Relaxed structures: Mo on In2AsP(001)

The contact is strained to fit the semiconductor's face, in one or more orientations, and the learned potential PET-MAD chose the terminations. DFT then relaxed each cell, with the semiconductor's middle held.

A periodic cell with two interfaces (As21In43Mo72P27), relaxed in r2SCAN:
163
Lattice="-8.4947 4.2479 0 -4.2473 -8.4958 0 -0.1459 -2.1032 38.8597" pbc="T T T"
As -10.618 -4.248 1.5
As -6.371 -4.248 1.5
As -2.124 -4.248 1.5
As -6.371 0 1.5
As -2.124 0 1.5
In -6.371 -6.372 3.049
In -10.618 -2.124 3.049
In -6.371 -2.124 3.049
In -2.124 -2.124 3.049
In -6.371 2.124 3.049
P -8.495 -6.372 4.501
P -4.247 -6.372 4.501
P -8.495 -2.124 4.501
P -4.247 -2.124 4.501
P -8.495 2.124 4.501
In -4.247 -8.496 5.954
In -8.495 -4.248 5.954
In -4.247 -4.248 5.954
In -8.495 0 5.954
In -4.247 0 5.954
As -10.618 -4.248 7.501
As -6.371 -4.248 7.501
As -2.124 -4.248 7.501
As -6.371 0 7.501
As -2.124 0 7.501
In -6.271 -2.14 8.885
In -11.322 -2.148 9.045
In -6.746 2.127 8.998
In -5.72 -6.35 9.079
In -2.335 -2.132 9.078
In -8.695 2.865 10.991
In -4.396 -2.765 11.06
In -7.362 -1.364 11.212
As -5.896 1.412 11.549
P -5.766 -5.582 11.711
P -11.497 -2.873 11.724
P -8.606 -4.157 11.858
P -2.947 -0.012 11.903
P -10.032 0.062 11.958
Mo -7.917 -6.344 12.839
Mo -5.096 -7.695 12.879
Mo -3.662 -4.987 12.868
Mo -10.713 -4.916 12.898
Mo -6.499 -3.577 12.988
Mo -9.437 -2.111 12.958
Mo -2.25 -2.093 13.001
Mo -5.069 -0.623 13.017
Mo -7.937 0.748 13.028
Mo -5.806 -5.635 14.495
Mo -8.635 -4.227 14.501
Mo -11.477 -2.806 14.512
Mo -4.372 -2.8 14.482
Mo -7.212 -1.382 14.485
Mo -2.98 0.036 14.53
Mo -5.789 1.45 14.502
Mo -8.642 2.855 14.493
Mo -10.058 0.029 14.566
Mo -5.096 -7.765 16.067
Mo -7.928 -6.347 16.062
Mo -10.762 -4.933 16.071
Mo -3.684 -4.925 16.066
Mo -6.511 -3.507 16.086
Mo -9.338 -2.095 16.073
Mo -2.269 -2.1 16.09
Mo -5.096 -0.684 16.091
Mo -7.925 0.733 16.096
Mo -5.807 -5.641 17.608
Mo -8.636 -4.225 17.606
Mo -11.465 -2.802 17.609
Mo -4.398 -2.805 17.614
Mo -7.227 -1.392 17.617
Mo -10.055 0.023 17.626
Mo -2.971 0.03 17.616
Mo -5.796 1.439 17.617
Mo -8.631 2.86 17.617
Mo -5.101 -7.766 19.219
Mo -7.931 -6.342 19.214
Mo -10.769 -4.935 19.215
Mo -3.678 -4.929 19.218
Mo -6.502 -3.511 19.223
Mo -9.339 -2.104 19.221
Mo -2.265 -2.101 19.23
Mo -5.099 -0.677 19.232
Mo -7.929 0.724 19.236
Mo -5.814 -5.631 20.755
Mo -8.638 -4.223 20.77
Mo -11.461 -2.817 20.755
Mo -4.396 -2.808 20.773
Mo -7.215 -1.4 20.775
Mo -10.046 0.014 20.759
Mo -2.979 0.033 20.755
Mo -5.807 1.452 20.775
Mo -8.629 2.855 20.773
Mo -5.078 -7.771 22.305
Mo -7.935 -6.322 22.345
Mo -10.757 -4.931 22.307
Mo -3.702 -4.925 22.308
Mo -6.517 -3.517 22.31
Mo -2.264 -2.099 22.324
Mo -5.105 -0.695 22.323
Mo -7.922 0.74 22.325
Mo -9.339 -2.125 22.351
Mo -3.037 -7.081 23.863
Mo -5.742 -5.62 23.863
Mo -1.583 -4.214 23.892
Mo -7.147 -1.412 23.926
Mo -2.949 0.011 23.888
Mo -5.874 1.464 23.93
Mo -8.638 -4.223 23.997
Mo -4.385 -2.813 24.016
Mo -0.147 -1.39 24.017
P -10.782 -4.867 24.919
P -6.492 -3.583 24.919
P -2.267 -2.099 24.947
P -5.196 -7.751 25.04
P -3.587 -4.948 25.036
P -5.039 -0.556 25.012
P -7.984 0.607 25.006
In -8.554 -5.968 26.383
In -8.731 -2.501 26.388
In -4.502 -2.41 26.924
In -8.531 2.456 26.925
In -4.396 -6.35 27.137
As -10.556 -6.332 28.301
As -6.688 -6.32 28.338
As -10.598 -2.132 28.338
As -6.726 -2.12 28.298
As -2.269 -2.102 28.36
In -6.539 -8.467 29.911
In -10.743 -4.265 29.91
In -6.539 -4.186 29.908
In -2.248 -4.232 29.912
In -6.517 0.022 29.857
P -4.393 -8.475 31.359
P -8.641 -4.227 31.359
P -4.393 -4.227 31.359
P -8.641 0.021 31.359
P -4.393 0.021 31.359
In -8.641 -6.351 32.812
In -4.393 -6.351 32.812
In -8.641 -2.103 32.812
In -4.393 -2.103 32.812
In -8.641 2.145 32.812
As -10.764 -6.351 34.359
As -6.517 -6.351 34.359
As -10.764 -2.103 34.359
As -6.517 -2.103 34.359
As -2.27 -2.103 34.359
In -6.517 -8.475 35.907
In -10.764 -4.227 35.907
In -6.517 -4.227 35.907
In -2.27 -4.227 35.907
In -6.517 0.021 35.907
P -4.393 -8.475 37.36
P -8.641 -4.227 37.36
P -4.393 -4.227 37.36
P -8.641 0.021 37.36
P -4.393 0.021 37.36
In -8.641 -6.351 38.813
In -4.393 -6.351 38.813
In -8.641 -2.103 38.813
In -4.393 -2.103 38.813
In -8.641 2.145 38.813
